Relaxed point defects in NbNi9Sn2 (P4/mmm)

Each is one defect in a periodic cell, named by the atoms that it adds and removes. Nearby atoms may have rearranged, and its site needn't be the most stable one. Unless it was free, the lattice is the bulk crystal's, which may come from another functional.

One interstitial F atom (FNb8Ni72Sn16), relaxed in r2SCAN with the lattice free:
97
Lattice="-7.381 -7.381 0 7.381 0 -11.027 14.7619 -14.7619 -22.054" pbc="T T T"
Ni 14.71 -20.318 -31.353
Ni 16.59 -18.438 -31.353
Ni 18.438 -16.626 -31.331
Ni 20.28 -14.784 -31.331
Ni 12.864 -20.318 -29.492
Ni 16.59 -16.591 -29.492
Sn 14.744 -18.471 -29.419
Sn 18.433 -14.779 -29.428
Ni 12.871 -18.436 -27.574
Ni 14.708 -16.599 -27.574
Ni 16.59 -14.783 -27.575
Ni 18.437 -12.937 -27.575
Sn 11.052 -18.475 -25.722
Ni 12.9 -16.627 -25.687
Sn 14.748 -14.779 -25.722
Ni 16.59 -12.937 -25.712
Ni 9.209 -18.486 -23.812
Ni 11.057 -16.628 -23.819
Ni 12.901 -14.784 -23.819
Ni 14.759 -12.937 -23.812
Nb 11.058 -18.469 -22.067
Ni 9.209 -16.627 -22.061
Ni 12.9 -16.627 -22.061
Nb 11.058 -14.785 -22.056
Nb 14.742 -14.785 -22.067
Ni 12.9 -12.937 -22.061
Nb 11.058 -11.088 -22.056
Nb 14.742 -11.088 -22.067
Nb 14.742 -7.404 -22.056
Ni 7.362 -16.626 -20.304
Ni 9.209 -14.768 -20.31
Ni 7.378 -12.937 -20.31
Ni 11.041 -12.937 -20.31
Ni 9.209 -11.105 -20.31
Ni 12.899 -11.089 -20.304
Ni 11.057 -9.247 -20.304
Ni 12.901 -7.403 -20.304
Ni 5.555 -12.937 -18.465
Ni 9.209 -9.282 -18.465
Ni 5.519 -16.627 -18.435
Sn 7.367 -14.779 -18.401
Ni 9.209 -12.937 -18.411
Sn 7.367 -11.094 -18.401
Sn 11.052 -11.094 -18.401
Sn 11.056 -7.402 -18.392
Ni 3.71 -16.656 -16.547
Ni 5.547 -14.819 -16.547
Ni 3.997 -12.937 -16.547
Ni 7.363 -12.937 -16.548
Ni 5.547 -11.055 -16.547
Ni 9.209 -11.09 -16.548
Ni 7.327 -9.275 -16.547
Ni 9.209 -7.725 -16.547
Sn 3.675 -14.783 -14.704
Sn 3.675 -11.09 -14.704
Sn 7.367 -11.094 -14.695
Ni 5.519 -9.246 -14.66
Sn 7.363 -7.402 -14.704
Ni 5.555 -12.937 -14.63
Ni 9.209 -9.282 -14.63
Ni 9.209 -5.556 -14.366
Ni 1.828 -14.816 -12.769
Ni 3.708 -12.937 -12.769
Ni 1.828 -11.057 -12.769
Ni 5.52 -11.089 -12.792
Ni 3.676 -9.245 -12.792
Ni 7.362 -9.247 -12.792
Ni 5.518 -7.403 -12.792
Ni 7.33 -5.556 -12.769
Ni 1.828 -12.937 -11.054
Ni 1.828 -9.246 -11.034
Ni 5.519 -9.246 -11.034
Nb 3.677 -7.404 -11.04
Ni 1.828 -5.556 -11.014
Ni 5.519 -5.556 -11.034
Nb 7.361 -3.707 -11.029
Ni -0.019 -9.247 -9.277
Ni 1.828 -7.436 -9.299
Ni 3.708 -5.556 -9.299
Ni 5.52 -3.708 -9.277
Ni 1.828 -5.556 -7.703
Ni -1.862 -9.246 -7.408
Sn -0.018 -7.402 -7.365
Sn 3.675 -3.709 -7.365
Ni -3.67 -9.218 -5.521
Ni -1.891 -7.438 -5.521
Ni -0.341 -5.556 -5.52
F 1.828 -5.556 -5.522
Ni 1.828 -3.387 -5.52
Sn -3.71 -7.398 -3.668
Sn -0.018 -3.709 -3.677
Ni -1.898 -5.556 -3.603
Ni 1.828 -1.829 -3.603
Ni -5.553 -7.387 -1.758
Ni -3.721 -5.556 -1.758
Ni -1.863 -3.708 -1.765
Ni -0.019 -1.864 -1.765
